Relaxed crystal structures

NdCu2Ga2 (I4/mmm), relaxed in r2SCAN:
{"group": "I4/mmm", "cell": {"a": 4.238, "c": 9.868}, "sites": [["Nd", "2a", 0, 0, 0], ["Cu", "4d", 0, 0.5, 0.25], ["Ga", "4e", 0, 0, 0.3722]]}

NdZn4 (Cmcm), relaxed in r2SCAN:
{"group": "Cmcm", "cell": {"a": 6.18, "b": 10.152, "c": 5.91}, "sites": [["Nd", "4c", 0, 0.2327, 0.25], ["Zn", "4c", 0, 0.8927, 0.25], ["Zn", "4c", 0, 0.6519, 0.25], ["Zn", "8e", 0.2843, 0, 0]]}

NdAg3As (P4/nmm), relaxed in r2SCAN:
{"group": "P4/nmm", "origin": 2, "cell": {"a": 4.189, "c": 11.913}, "sites": [["Nd", "2c", 0.25, 0.25, 0.6151], ["As", "2c", 0.25, 0.25, 0.3597], ["Ag", "4f", 0.75, 0.25, 0.1675], ["Ag", "2c", 0.25, 0.25, -0.0039]]}

NdAg3As (P4/nmm), no spin, relaxed in r2SCAN:
{"group": "P4/nmm", "origin": 2, "cell": {"a": 4.17, "c": 12.729}, "sites": [["Nd", "2c", 0.25, 0.25, 0.6151], ["As", "2c", 0.25, 0.25, 0.3833], ["Ag", "2c", 0.25, 0.25, 0.174], ["Ag", "2c", 0.25, 0.25, 0.8559], ["Ag", "2a", 0.75, 0.25, 0]]}

Na3NdBi (P4/nmm), relaxed in r2SCAN:
{"group": "P4/nmm", "origin": 2, "cell": {"a": 4.519, "c": 19.269}, "sites": [["Nd", "2c", 0.25, 0.25, 0.5774], ["Bi", "2c", 0.25, 0.25, 0.4105], ["Na", "2c", 0.25, 0.25, 0.2513], ["Na", "2c", 0.25, 0.25, 0.8494], ["Na", "2c", 0.25, 0.25, 0.0518]]}

Na3NdBi (P4/nmm), relaxed in r2SCAN:
{"group": "P4/nmm", "origin": 2, "cell": {"a": 4.547, "c": 37.115}, "sites": [["Nd", "2c", 0.25, 0.25, 0.456], ["Nd", "2c", 0.25, 0.25, 0.6279], ["Bi", "2c", 0.25, 0.25, 0.366], ["Bi", "2c", 0.25, 0.25, 0.5433], ["Na", "2c", 0.25, 0.25, 0.2831], ["Na", "2c", 0.25, 0.25, 0.1805], ["Na", "2c", 0.25, 0.25, 0.0773], ["Na", "2c", 0.25, 0.25, 0.9741], ["Na", "2c", 0.25, 0.25, 0.8722], ["Na", "2c", 0.25, 0.25, 0.7692]]}

Na3NdBi (P4/nmm), relaxed in BEEF-vdW:
{"group": "P4/nmm", "origin": 2, "cell": {"a": 4.535, "c": 19.473}, "sites": [["Nd", "2c", 0.25, 0.25, 0.5727], ["Bi", "2c", 0.25, 0.25, 0.4056], ["Na", "2c", 0.25, 0.25, 0.2436], ["Na", "2c", 0.25, 0.25, 0.8527], ["Na", "2c", 0.25, 0.25, 0.0502]]}

Na3NdAs (P4/nmm), relaxed in r2SCAN:
{"group": "P4/nmm", "origin": 2, "cell": {"a": 4.219, "c": 19.568}, "sites": [["Nd", "2c", 0.25, 0.25, 0.5722], ["As", "2c", 0.25, 0.25, 0.4212], ["Na", "2c", 0.25, 0.25, 0.2755], ["Na", "2c", 0.25, 0.25, 0.8349], ["Na", "2c", 0.25, 0.25, 0.0567]]}

Li2NdAgBi (P4/nmm), relaxed in r2SCAN:
{"group": "P4/nmm", "origin": 2, "cell": {"a": 4.492, "c": 10.979}, "sites": [["Nd", "2c", 0.25, 0.25, 0.6122], ["Bi", "2c", 0.25, 0.25, 0.3115], ["Li", "4f", 0.75, 0.25, 0.1424], ["Ag", "2c", 0.25, 0.25, -0.0027]]}

NdAg3As (P4/nmm), relaxed in BEEF-vdW:
{"group": "P4/nmm", "origin": 2, "cell": {"a": 4.212, "c": 13.107}, "sites": [["Nd", "2c", 0.25, 0.25, 0.6127], ["As", "2c", 0.25, 0.25, 0.3865], ["Ag", "2c", 0.25, 0.25, 0.1785], ["Ag", "2c", 0.25, 0.25, 0.8517], ["Ag", "2a", 0.75, 0.25, 0]]}

NdAg3As (Cmme), relaxed in BEEF-vdW:
{"group": "Cmme", "cell": {"a": 6.003, "b": 5.972, "c": 12.661}, "sites": [["Nd", "4g", 0, 0.25, 0.6105], ["As", "4g", 0, 0.25, 0.3737], ["Ag", "8n", 0.2454, 0.25, 0.1652], ["Ag", "4c", 0, 0, 0]]}

NdAg3As (P21/m), no spin, relaxed in r2SCAN:
{"group": "P2_1/m", "cell": {"a": 4.195, "b": 4.197, "c": 12.019, "beta": 94.41}, "sites": [["Nd", "2e", 0.77, 0.25, 0.6152], ["As", "2e", 0.7188, 0.25, 0.3631], ["Ag", "2e", 0.2834, 0.25, 0.169], ["Ag", "2e", 0.2309, 0.25, 0.8367], ["Ag", "2e", 0.7599, 0.25, -0.0033]]}
